Relaxed point defects in BeZn3Se4 (I-42m)

Each is one defect in a periodic cell, named by the atoms that it adds and removes. Nearby atoms may have rearranged, and its site needn't be the most stable one. Unless it was free, the lattice is the bulk crystal's, which may come from another functional.

Zn in place of one Se atom (Be6Se23Zn19, charge -1, atomic moments summing to 0.6 μB), relaxed in r2SCAN:
48
Lattice="2.7713 -8.3139 -5.5254 2.7713 8.3139 -5.5254 8.3139 -2.7713 5.5254" pbc="T T T"
Zn 5.55 -2.782 -8.18
Zn 5.8 2.507 -8.122
Se 7.068 -1.341 -6.929
Se 4.046 1.425 -6.773
Se 4.151 -4.202 -6.709
Be 8.294 -2.694 -5.579
Be 2.83 -2.882 -5.467
Zn 5.557 -0.069 -5.52
Zn 11.144 -0.05 -5.489
Zn 5.455 5.585 -5.508
Be 8.335 2.801 -5.446
Zn 5.707 -5.747 -5.197
Zn 3.708 -7.105 -4.609
Se 12.475 -4.189 -4.211
Se 7.094 -3.994 -4.167
Se 4.078 -1.51 -4.169
Se 9.624 -1.479 -4.2
Se 7.016 1.445 -4.188
Se 4.03 4.065 -4.196
Zn 5.457 -7.478 -2.974
Zn 8.1 5.605 -2.886
Zn 11.099 -2.807 -2.757
Zn 11.121 2.627 -2.818
Zn 5.52 2.755 -2.776
Zn 8.355 -5.5 -2.696
Zn 5.548 -2.789 -2.708
Zn 2.743 -0.042 -2.727
Zn 8.289 -0.048 -2.732
Se 9.622 -9.839 -1.449
Se 1.201 -1.366 -1.375
Se 4.269 1.259 -1.327
Se 9.762 1.259 -1.299
Se 6.794 4.242 -1.319
Se 6.916 -6.767 -1.178
Se 9.856 -4.28 -1.225
Se 4.25 -4.209 -1.202
Se 6.85 -1.342 -1.233
Be 10.802 5.392 -0.197
Be 5.486 -0.046 0.023
Be 11.058 -0.025 0.03
Zn 8.232 2.711 0.006
Zn 8.332 -2.83 0.064
Se 4.019 -1.146 1.312
Se 9.929 -7.025 1.383
Se 6.827 -4.245 1.385
Se 9.773 -1.312 1.355
Se 6.79 1.263 1.353
Zn 8.31 -0.005 2.827

Zn in place of one Se atom (Be6Se23Zn19, charge -3, atomic moments summing to 0.5 μB), relaxed in r2SCAN:
48
Lattice="2.7713 -8.3139 -5.5254 2.7713 8.3139 -5.5254 8.3139 -2.7713 5.5254" pbc="T T T"
Zn 5.509 -2.726 -8.212
Zn 5.922 2.327 -8.111
Se 4.109 -4.088 -6.79
Se 7.064 -1.433 -6.849
Se 4.001 1.462 -6.706
Be 2.786 -2.85 -5.501
Be 8.299 -2.737 -5.534
Zn 5.557 -0.06 -5.535
Zn 5.501 5.591 -5.5
Zn 5.625 -5.87 -5.096
Zn 3.686 -7.059 -4.586
Se 12.471 -4.124 -4.241
Se 7.095 -4.016 -4.18
Se 4.08 -1.513 -4.177
Se 9.65 -1.46 -4.205
Se 7.04 1.468 -4.211
Se 4.031 4.081 -4.189
Zn 5.277 -7.554 -2.942
Zn 8.314 -0.024 -2.751
Zn 5.528 2.749 -2.779
Zn 8.307 -5.521 -2.708
Zn 5.535 -2.846 -2.727
Zn 11.115 -2.76 -2.734
Zn 2.762 -0.038 -2.714
Se 9.652 -9.844 -1.427
Se 1.219 -1.378 -1.381
Se 4.308 1.247 -1.358
Se 9.824 -4.255 -1.26
Se 6.865 -1.346 -1.286
Se 9.755 1.283 -1.284
Se 6.816 4.235 -1.325
Se 6.906 -6.809 -1.203
Se 4.243 -4.22 -1.191
Be 10.885 5.409 -0.182
Zn 8.415 -8.316 0.035
Be 5.6 -5.509 0.043
Zn 8.324 -2.812 0.038
Be 5.497 -0.077 -0.012
Zn 8.227 2.732 0.046
Be 11.026 -0.022 0.071
Se 4.103 -1.204 1.303
Se 6.773 1.253 1.339
Se 9.892 -6.94 1.368
Se 6.832 -4.241 1.366
Se 9.736 -1.307 1.388
Zn 5.382 -2.707 2.645
Zn 8.357 -5.661 2.681
Zn 8.288 0.031 2.863

Be in place of one Se atom (Be7Se23Zn18, charge +2), relaxed in r2SCAN:
48
Lattice="2.7713 -8.3139 -5.5254 2.7713 8.3139 -5.5254 8.3139 -2.7713 5.5254" pbc="T T T"
Be 5.426 0.871 -9.975
Zn 8.116 0.183 -8.281
Zn 5.651 -2.739 -8.243
Se 4.098 -4.021 -6.838
Se 7.019 -1.389 -6.79
Se 4.122 1.539 -6.807
Zn 5.836 -5.23 -5.736
Be 2.794 -2.759 -5.477
Be 8.339 -2.684 -5.482
Zn 5.52 0.051 -5.463
Be 2.799 2.804 -5.511
Zn 5.607 5.451 -5.514
Zn 11.027 0.084 -5.437
Se 12.701 -3.911 -4.174
Se 4.084 -1.455 -4.185
Se 9.623 -1.422 -4.164
Se 7.025 1.51 -4.17
Se 4.085 4.093 -4.186
Se 7.083 -3.987 -4.147
Zn 3.115 -5.861 -2.878
Zn 2.787 0.052 -2.805
Zn 8.203 5.552 -2.822
Zn 8.345 -5.518 -2.713
Zn 5.533 -2.734 -2.714
Zn 8.287 0.036 -2.711
Zn 5.548 2.787 -2.735
Zn 11.021 -2.65 -2.62
Se 1.401 -1.418 -1.409
Se 6.832 -6.816 -1.318
Se 4.275 -4.303 -1.348
Se 9.811 -4.24 -1.265
Se 6.826 -1.271 -1.256
Se 4.234 1.303 -1.267
Se 9.808 1.346 -1.286
Se 6.847 4.299 -1.26
Se 9.969 -9.778 -1.118
Be 10.678 4.865 -0.645
Zn 8.2 2.679 -0.063
Be 5.556 -5.519 0.025
Zn 8.311 -2.755 0.008
Be 5.532 0.003 0.058
Se 9.911 -6.949 1.321
Se 9.801 -1.278 1.293
Se 6.857 -4.211 1.352
Se 4.119 -1.198 1.352
Se 6.844 1.288 1.384
Zn 8.372 -5.651 2.656
Zn 8.406 0.007 2.764

Be in place of one Se atom (Be7Se23Zn18, charge +4), relaxed in r2SCAN:
48
Lattice="2.7713 -8.3139 -5.5254 2.7713 8.3139 -5.5254 8.3139 -2.7713 5.5254" pbc="T T T"
Zn 5.648 -2.84 -8.206
Zn 8.699 -0.24 -7.963
Zn 5.37 3.112 -7.939
Se 4.106 -4.068 -6.787
Se 7.034 -1.437 -6.803
Se 4.159 1.475 -6.762
Zn 5.95 -5.195 -5.782
Be 2.877 -2.692 -5.48
Be 8.316 -2.734 -5.495
Be 11.072 -2.723 -5.486
Be 2.823 2.765 -5.478
Zn 5.619 0.025 -5.425
Se 12.558 -4.022 -4.232
Se 4.144 -1.43 -4.174
Se 9.721 -1.443 -4.231
Se 7.129 1.484 -4.193
Se 4.121 4.096 -4.192
Se 7.123 -3.99 -4.124
Zn 5.536 2.673 -2.856
Zn 2.835 0.049 -2.771
Zn 8.437 -5.5 -2.743
Zn 5.596 -2.689 -2.73
Zn 11.116 -2.709 -2.61
Zn 8.297 0.126 -2.594
Se 9.78 -9.803 -1.258
Se 6.925 -6.757 -1.297
Se 4.366 -4.187 -1.254
Se 9.869 -4.23 -1.267
Se 1.421 -1.294 -1.308
Se 6.911 -1.278 -1.26
Se 4.314 1.311 -1.276
Se 9.916 1.311 -1.294
Se 6.951 4.302 -1.262
Be 10.901 5.215 -0.325
Be 5.617 -5.513 0.047
Zn 2.83 -2.781 0.046
Zn 8.389 -2.751 0.009
Be 5.639 0.029 0.022
Zn 8.362 2.624 -0.003
Zn 8.369 -8.133 0.067
Se 9.915 -6.81 1.325
Se 6.95 -4.241 1.311
Se 9.84 -1.293 1.328
Se 4.271 -1.248 1.282
Se 6.885 1.303 1.353
Zn 5.593 -2.774 2.601
Zn 8.459 0.084 2.682
Zn 8.4 -5.52 2.759

Be in place of one Se atom (Be7Se23Zn18, charge -2), relaxed in r2SCAN:
48
Lattice="2.7713 -8.3139 -5.5254 2.7713 8.3139 -5.5254 8.3139 -2.7713 5.5254" pbc="T T T"
Zn 5.557 -2.727 -8.229
Zn 5.811 2.226 -8.13
Se 7.084 -1.348 -6.92
Se 4.159 -4.134 -6.789
Se 3.993 1.417 -6.718
Be 8.29 -2.708 -5.578
Be 2.824 -2.894 -5.503
Zn 5.565 -0.075 -5.521
Zn 5.634 -5.96 -5.291
Be 3.819 -6.943 -4.519
Se 7.057 -4.057 -4.266
Se 12.536 -4.079 -4.242
Se 4.079 -1.526 -4.189
Se 9.63 -1.469 -4.213
Se 7.047 1.471 -4.222
Se 4.059 4.096 -4.217
Zn 5.302 -7.357 -2.954
Zn 8.344 -5.496 -2.781
Zn 5.548 -2.87 -2.758
Zn 11.098 -2.802 -2.758
Zn 8.31 -0.019 -2.751
Zn 5.57 2.801 -2.804
Zn 2.77 -0.027 -2.747
Se 9.663 -9.789 -1.436
Se 1.238 -1.297 -1.354
Se 4.358 1.249 -1.414
Se 9.833 -4.292 -1.263
Se 6.868 -1.369 -1.298
Se 9.783 1.297 -1.314
Se 6.838 4.279 -1.337
Se 6.917 -6.75 -1.237
Se 4.216 -4.242 -1.243
Be 10.968 -11.005 -0.105
Zn 8.375 -8.325 0.022
Be 5.586 -5.479 0.033
Zn 8.354 -2.807 0.036
Zn 2.751 -2.691 -0.004
Be 5.524 -0.058 -0.028
Be 11.051 0.007 0.043
Zn 8.296 2.784 0.006
Se 4.071 -1.118 1.306
Se 6.829 1.285 1.286
Se 9.94 -7.023 1.38
Se 6.857 -4.226 1.364
Se 9.769 -1.286 1.357
Zn 5.388 -2.663 2.63
Zn 8.416 -5.632 2.709
Zn 8.308 0.044 2.814

Be in place of one Se atom (Be7Se23Zn18, charge -4), loosely relaxed in r2SCAN:
48
Lattice="2.7713 -8.3139 -5.5254 2.7713 8.3139 -5.5254 8.3139 -2.7713 5.5254" pbc="T T T"
Zn 5.531 -2.697 -8.255
Se 4.081 -4.011 -6.839
Se 7.071 -1.483 -6.792
Se 4.069 1.543 -6.768
Zn 5.565 0.007 -5.581
Be 8.304 -2.782 -5.493
Be 2.751 2.749 -5.482
Zn 5.201 -5.851 -5.003
Be 3.811 -7.27 -4.31
Se 12.531 -4.072 -4.269
Se 7.057 -4.068 -4.203
Se 4.087 -1.455 -4.219
Se 9.675 -1.451 -4.23
Se 7.063 1.489 -4.232
Se 4.063 4.093 -4.202
Zn 5.283 -7.917 -2.98
Zn 3.212 -5.785 -2.988
Zn 5.552 -2.816 -2.773
Zn 11.192 -2.695 -2.758
Zn 8.365 0.006 -2.788
Zn 5.542 2.738 -2.765
Zn 8.285 -5.529 -2.724
Zn 2.804 0.002 -2.706
Se 9.748 -9.817 -1.38
Se 1.263 -1.336 -1.37
Se 6.881 -6.854 -1.262
Se 4.255 -4.223 -1.27
Se 9.817 -4.184 -1.331
Se 6.883 -1.297 -1.341
Se 4.279 1.305 -1.316
Se 9.785 1.31 -1.298
Se 6.851 4.241 -1.328
Be 5.51 -0.045 -0.05
Zn 8.426 -8.278 0.003
Be 5.6 -5.514 -0.026
Be 11.078 -5.528 -0.04
Zn 8.325 -2.771 0.001
Zn 2.779 -2.728 -0.009
Zn 8.269 2.757 0.07
Se 9.836 -6.8 1.292
Se 6.846 -4.241 1.309
Se 4.239 -1.287 1.27
Se 6.781 1.264 1.316
Se 9.75 -1.287 1.366
Zn 8.36 -5.576 2.694
Zn 5.502 -2.718 2.688
Zn 8.296 0.063 2.839
Be 8.292 -2.785 5.435

Be in place of one Se atom (Be7Se23Zn18, charge +3, atomic moments summing to 0.4 μB), relaxed in r2SCAN:
48
Lattice="2.7713 -8.3139 -5.5254 2.7713 8.3139 -5.5254 8.3139 -2.7713 5.5254" pbc="T T T"
Zn 5.684 -2.894 -8.122
Se 7.069 -1.373 -6.866
Se 4.211 1.515 -6.807
Se 4.129 -4.124 -6.733
Be 2.866 -2.735 -5.479
Be 8.303 -2.712 -5.54
Be 11.103 -2.74 -5.482
Zn 5.605 0.01 -5.461
Be 2.862 2.773 -5.492
Zn 5.688 -5.491 -5.418
Se 7.103 -3.989 -4.166
Se 12.568 -4.024 -4.219
Se 9.725 -1.455 -4.235
Se 4.145 -1.445 -4.176
Se 7.112 1.49 -4.192
Se 4.137 4.108 -4.192
Zn 5.607 -8.184 -2.767
Zn 5.527 2.685 -2.821
Zn 8.395 -5.47 -2.737
Zn 2.886 -5.443 -2.652
Zn 5.611 -2.709 -2.723
Zn 2.873 0.048 -2.745
Zn 11.143 -2.697 -2.59
Zn 8.308 0.128 -2.613
Se 6.904 -6.765 -1.305
Se 4.358 -4.191 -1.254
Se 9.879 -4.236 -1.268
Se 1.413 -1.289 -1.31
Se 6.924 -1.276 -1.261
Se 9.917 1.313 -1.287
Se 6.955 4.303 -1.257
Se 9.786 -9.801 -1.243
Se 4.301 1.337 -1.234
Be 10.963 5.277 -0.251
Be 5.63 -5.499 0.036
Zn 2.852 -2.757 0.037
Zn 8.402 -2.753 0.017
Be 5.615 0.012 0.015
Zn 8.368 2.628 0.022
Zn 8.362 -8.121 0.056
Se 6.945 -4.222 1.33
Se 9.872 -1.29 1.328
Se 4.246 -1.21 1.314
Se 9.93 -6.842 1.352
Se 6.87 1.305 1.363
Zn 5.573 -2.74 2.618
Zn 8.479 0.104 2.679
Zn 8.409 -5.531 2.759

Be in place of one Se atom (Be7Se23Zn18, charge -1, atomic moments summing to 0.5 μB), relaxed in r2SCAN:
48
Lattice="2.7713 -8.3139 -5.5254 2.7713 8.3139 -5.5254 8.3139 -2.7713 5.5254" pbc="T T T"
Zn 5.573 -2.742 -8.218
Zn 5.758 2.299 -8.143
Se 7.067 -1.338 -6.917
Se 4.159 -4.128 -6.778
Se 4.002 1.426 -6.713
Be 8.3 -2.708 -5.583
Be 2.815 -2.87 -5.509
Zn 5.555 -0.059 -5.5
Zn 5.649 -5.898 -5.335
Be 3.807 -6.788 -4.541
Se 7.05 -4.055 -4.276
Se 12.541 -4.073 -4.208
Se 4.075 -1.523 -4.189
Se 9.622 -1.469 -4.214
Se 7.048 1.472 -4.22
Se 4.058 4.095 -4.205
Zn 5.242 -7.606 -2.996
Zn 8.338 -5.496 -2.793
Zn 5.552 -2.853 -2.761
Zn 5.577 2.801 -2.806
Zn 11.082 -2.771 -2.734
Zn 2.809 -0.006 -2.741
Zn 8.309 -0.017 -2.75
Se 9.728 -9.758 -1.368
Se 4.378 1.262 -1.392
Se 6.855 -6.772 -1.321
Se 4.215 -4.25 -1.263
Se 9.823 -4.293 -1.273
Se 6.873 -1.369 -1.297
Se 1.278 -1.297 -1.333
Se 9.787 1.292 -1.302
Se 6.852 4.279 -1.335
Be 10.933 5.474 -0.129
Zn 8.308 -8.292 0.015
Be 5.571 -5.5 0.01
Zn 8.358 -2.805 0.034
Zn 2.765 -2.727 0.025
Be 5.55 -0.053 -0.024
Zn 8.304 2.779 -0.007
Be 11.058 0.003 0.052
Se 4.106 -1.141 1.32
Se 6.849 1.291 1.292
Se 9.906 -6.999 1.365
Se 6.856 -4.233 1.35
Se 9.783 -1.3 1.362
Zn 8.378 -5.619 2.736
Zn 5.442 -2.678 2.676
Zn 8.343 0.057 2.791

Be in place of one Se atom (Be7Se23Zn18, charge -3, atomic moments summing to 0.6 μB), loosely relaxed in r2SCAN:
48
Lattice="2.7713 -8.3139 -5.5254 2.7713 8.3139 -5.5254 8.3139 -2.7713 5.5254" pbc="T T T"
Zn 5.863 2.317 -8.262
Zn 5.534 -2.709 -8.234
Se 7.079 -1.408 -6.867
Se 4.124 -4.068 -6.812
Se 4.028 1.47 -6.74
Be 2.786 -2.838 -5.526
Be 8.296 -2.735 -5.545
Zn 5.56 -0.055 -5.548
Zn 5.519 -5.933 -5.208
Be 3.836 -7.038 -4.464
Se 7.065 -4.061 -4.247
Se 12.536 -4.072 -4.247
Se 4.085 -1.507 -4.201
Se 9.645 -1.452 -4.218
Se 7.051 1.473 -4.229
Se 4.057 4.1 -4.212
Zn 5.261 -7.581 -2.972
Zn 8.304 -5.521 -2.758
Zn 5.556 -2.859 -2.77
Zn 11.135 -2.752 -2.761
Zn 8.323 -0.009 -2.755
Zn 5.565 2.788 -2.799
Zn 2.793 -0.018 -2.732
Se 9.707 -9.812 -1.398
Se 1.254 -1.314 -1.361
Se 4.339 1.274 -1.383
Se 6.89 -6.801 -1.25
Se 4.234 -4.235 -1.261
Se 9.821 -4.247 -1.3
Se 6.869 -1.346 -1.312
Se 9.775 1.304 -1.298
Se 6.846 4.263 -1.33
Zn 8.398 -8.296 0.008
Be 5.588 -5.494 0.004
Zn 8.342 -2.795 0.02
Zn 2.773 -2.708 -0.009
Be 5.522 -0.054 -0.033
Be 11.056 -0.004 0.045
Zn 8.285 2.779 0.046
Se 6.844 -4.228 1.335
Se 4.144 -1.192 1.291
Se 6.813 1.274 1.305
Se 9.871 -6.909 1.351
Se 9.76 -1.288 1.365
Zn 8.376 -5.598 2.703
Zn 5.44 -2.68 2.654
Zn 8.303 0.049 2.846
Be 8.259 -2.743 5.451

One interstitial Be atom (Be17Se64Zn48, charge +2), relaxed in r2SCAN:
129
Lattice="0 -11.0852 -11.0508 -11.0852 0 -11.0508 11.0852 0 -11.0508" pbc="T T T"
Se -1.458 -9.614 -28.929
Be -2.762 -8.324 -27.637
Be 2.774 -8.327 -27.611
Se -4.033 -9.641 -26.316
Se 1.478 -9.631 -26.313
Se -1.443 -7.043 -26.328
Zn 0.023 -8.334 -24.871
Zn 5.54 -8.32 -24.848
Zn 2.791 -5.557 -24.848
Se -6.832 -9.791 -23.388
Se -1.264 -9.829 -23.427
Se 4.238 -9.798 -23.404
Se 1.296 -6.853 -23.407
Se -4.185 -6.823 -23.365
Se -1.356 -4.283 -23.368
Be -11.079 -11.069 -22.086
Be 5.539 -11.068 -22.084
Zn -2.77 -8.503 -22.104
Zn 2.794 -8.309 -22.101
Be -2.758 -5.562 -22.095
Be 0.08 -5.556 -22.084
Be 5.554 -5.553 -22.083
Se -9.773 -9.791 -20.784
Se -4.261 -9.822 -20.756
Se 1.307 -9.793 -20.8
Se 6.846 -9.792 -20.784
Se -6.842 -6.855 -20.779
Se 4.248 -6.851 -20.781
Se -1.362 -6.83 -20.819
Se -4.174 -4.279 -20.815
Se 1.304 -4.248 -20.783
Se -1.275 -1.286 -20.76
Zn 8.322 -11.062 -19.329
Zn -11.081 -8.317 -19.342
Zn -5.562 -8.334 -19.322
Zn 5.547 -8.322 -19.333
Zn -8.326 -5.556 -19.337
Zn 8.316 -5.551 -19.342
Zn 2.789 -5.55 -19.343
Zn 0.024 -2.771 -19.324
Zn 5.54 -2.787 -19.339
Zn 2.774 -0.01 -19.332
Zn 0.101 -8.457 -19.209
Zn -2.763 -5.557 -19.173
Se -7.022 -9.625 -17.874
Se -1.503 -9.633 -17.868
Se 4.072 -9.617 -17.877
Se -4.09 -7.05 -17.857
Se -9.6 -7.036 -17.882
Se 1.481 -7.009 -17.872
Se 7.026 -7.03 -17.883
Se -7.015 -4.093 -17.875
Se -1.445 -4.058 -17.857
Se 4.061 -4.074 -17.882
Se -4.034 -1.477 -17.869
Se 1.485 -1.483 -17.875
Be 2.777 -8.331 -16.555
Zn 5.542 -5.554 -16.614
Be -8.312 -2.774 -16.56
Be 2.772 -2.783 -16.559
Be 8.307 -2.785 -16.584
Zn -5.545 -0.012 -16.573
Zn 0.009 -0.012 -16.58
Zn 5.54 -0.01 -16.575
Be -2.775 -8.323 -16.532
Zn -5.546 -5.555 -16.545
Zn 0.004 -5.555 -16.539
Be -2.763 -2.785 -16.535
Se -4.083 -9.621 -15.254
Se 1.469 -9.62 -15.252
Se -7.017 -7.03 -15.253
Se 4.077 -7.002 -15.255
Se -9.61 -4.104 -15.257
Se -4.068 -4.084 -15.255
Se 1.475 -4.078 -15.251
Se 6.985 -4.063 -15.276
Se -7.01 -1.484 -15.253
Se -1.453 -1.487 -15.258
Se 4.068 -1.478 -15.26
Se -1.475 -7.022 -15.25
Zn 8.31 -5.554 -13.964
Zn 5.474 -8.436 -13.915
Zn -2.77 -11.062 -13.801
Zn -0.004 -8.319 -13.801
Zn -2.777 -5.555 -13.794
Zn 2.754 -5.55 -13.796
Zn -5.537 -2.785 -13.804
Zn -0.001 -2.791 -13.796
Zn 5.523 -2.774 -13.811
Zn -2.763 -0.05 -13.805
Zn -8.312 -0.007 -13.807
Zn 2.77 -0.013 -13.807
Se 1.291 -6.843 -12.35
Se -6.829 -4.263 -12.353
Se -1.298 -4.26 -12.352
Se 4.246 -4.255 -12.351
Se 1.304 -1.312 -12.352
Se 6.813 -1.278 -12.374
Se -1.294 -9.794 -12.346
Se -4.248 -6.85 -12.35
Se -9.787 -1.311 -12.335
Se -4.246 -1.311 -12.349
Zn 2.756 -8.309 -11.054
Zn -8.289 -2.793 -11.058
Zn -2.771 -2.793 -11.051
Zn 8.316 -2.608 -11.054
Zn -2.771 -8.313 -11.049
Be -0.01 -5.552 -11.034
Be 5.468 -5.549 -11.031
Zn 2.751 -2.795 -11.044
Be -5.543 -0.035 -11.035
Be 0.006 -0.04 -11.033
Se -1.301 -6.853 -9.732
Se -4.24 -4.251 -9.731
Se 1.298 -4.258 -9.729
Se -6.849 -1.314 -9.733
Se -1.298 -1.32 -9.734
Se 4.246 -1.319 -9.747
Zn -0.005 -2.789 -8.281
Zn -2.768 -0.052 -8.277
Zn 2.775 -0.014 -8.275
Zn 5.474 -2.675 -8.181
Se -1.479 -4.08 -6.827
Se -4.08 -1.493 -6.826
Se 1.473 -1.49 -6.828
Zn 0.009 -5.556 -5.558
Zn 0.005 -0.012 -5.521
Se -1.5 -1.473 -4.21
Zn 0.083 -2.673 -2.859

Se in place of one Zn atom (Be16Se65Zn47, charge +2), relaxed in r2SCAN:
128
Lattice="0 -11.0852 -11.0508 -11.0852 0 -11.0508 11.0852 0 -11.0508" pbc="T T T"
Se -1.543 -9.543 -29.004
Se -4.093 -9.618 -26.31
Se -1.47 -6.994 -26.31
Se 1.584 -9.503 -26.241
Zn -2.833 -11.031 -24.802
Zn -0.054 -8.251 -24.801
Se -6.839 -9.792 -23.411
Se -1.295 -9.79 -23.401
Se 4.26 -9.773 -23.397
Se -4.249 -6.839 -23.407
Se 1.311 -6.826 -23.397
Se -1.293 -4.247 -23.41
Be -5.544 -11.073 -22.092
Zn -2.781 -8.306 -22.097
Zn 2.769 -8.315 -22.088
Be -5.544 -5.543 -22.093
Be -0.014 -5.543 -22.091
Be 5.542 -5.543 -22.094
Se -9.782 -9.782 -20.812
Se -4.238 -9.786 -20.791
Se 1.3 -9.785 -20.788
Se 6.835 -9.769 -20.798
Se -6.843 -6.845 -20.792
Se -1.299 -6.85 -20.791
Se 4.245 -6.841 -20.784
Se -4.243 -4.242 -20.792
Se 1.316 -4.248 -20.798
Se -1.303 -1.303 -20.811
Zn -8.248 -11.013 -19.408
Zn -5.522 -8.302 -19.356
Zn -2.783 -5.562 -19.358
Zn -0.072 -2.837 -19.408
Zn -2.765 -11.08 -19.337
Zn -0.006 -8.322 -19.335
Zn 5.527 -8.319 -19.333
Zn 2.768 -5.557 -19.334
Se -6.996 -9.606 -17.891
Se -1.476 -9.61 -17.883
Se 4.058 -9.609 -17.888
Se -9.606 -6.997 -17.892
Se -4.063 -7.02 -17.884
Se 1.478 -7.026 -17.889
Se 7.029 -7.03 -17.887
Se -7.022 -4.065 -17.884
Se -1.48 -4.088 -17.892
Se 4.054 -4.054 -17.887
Se -4.089 -1.479 -17.892
Se 1.54 -1.539 -17.949
Be -2.767 -8.319 -16.571
Be 2.766 -8.319 -16.566
Be -8.248 -8.248 -16.646
Zn 0.003 -5.571 -16.589
Zn -5.543 -5.544 -16.606
Zn 5.541 -5.544 -16.555
Be -2.838 -2.837 -16.646
Be 8.317 -2.769 -16.566
Se 0.003 0 -16.571
Be 8.263 -8.266 -16.484
Be 2.821 -2.82 -16.482
Se -4.064 -9.618 -15.263
Se 1.471 -9.616 -15.268
Se -7.012 -7.012 -15.257
Se -1.466 -7.02 -15.267
Se 4.071 -7.013 -15.268
Se -9.619 -4.067 -15.264
Se -4.074 -4.075 -15.258
Se 1.469 -4.091 -15.259
Se 7.012 -4.074 -15.268
Se -7.021 -1.469 -15.265
Se 4.093 -1.468 -15.259
Se -1.583 -1.584 -15.192
Zn 2.766 -11.079 -13.817
Zn -5.526 -8.319 -13.82
Zn 0.007 -8.321 -13.819
Zn 5.527 -8.303 -13.797
Zn -2.765 -5.561 -13.821
Zn 2.782 -5.557 -13.796
Zn -8.318 -5.527 -13.819
Zn 8.302 -5.529 -13.795
Zn -5.559 -2.767 -13.821
Zn 0.054 -2.834 -13.75
Zn 5.558 -2.783 -13.795
Zn 2.835 -0.054 -13.749
Se -1.294 -9.79 -12.365
Se -4.249 -6.836 -12.363
Se 1.293 -6.84 -12.36
Se -6.836 -4.249 -12.364
Se 4.247 -4.247 -12.357
Se -9.79 -1.296 -12.365
Se 6.839 -1.293 -12.359
Se -1.311 -4.26 -12.348
Se -4.261 -1.311 -12.347
Se 1.294 -1.294 -12.35
Zn -2.77 -8.315 -11.082
Zn 2.786 -8.3 -11.078
Zn -8.314 -2.77 -11.082
Zn 8.299 -2.786 -11.077
Be 0.012 -5.543 -11.042
Zn -2.771 -2.771 -11.04
Zn 2.779 -2.78 -11.047
Be -0.002 -0.001 -11.022
Be 5.542 -0.013 -11.04
Se -1.315 -6.837 -9.747
Se -4.245 -4.245 -9.734
Se 1.298 -4.238 -9.741
Se -6.836 -1.316 -9.746
Se -1.302 -1.302 -9.737
Se 4.235 -1.3 -9.74
Zn 0.071 -8.249 -8.356
Zn 8.248 -0.071 -8.357
Zn -2.768 -5.529 -8.284
Zn 2.783 -5.524 -8.307
Zn -5.527 -2.768 -8.283
Zn 0.005 -2.766 -8.286
Zn 5.522 -2.784 -8.306
Zn 2.763 -0.006 -8.285
Se -1.478 -4.06 -6.837
Se -4.059 -1.477 -6.836
Se 1.475 -1.477 -6.832
Zn -0.002 -5.514 -5.537
Be 2.765 -2.769 -5.52
Zn -5.511 0 -5.535
Zn 0 -0.001 -5.535
Zn 5.511 0.001 -5.536
Se -1.471 -1.472 -4.218
Zn -0.007 -2.766 -2.766
Zn -2.764 -0.008 -2.766
Be 0 -0.001 -0.018
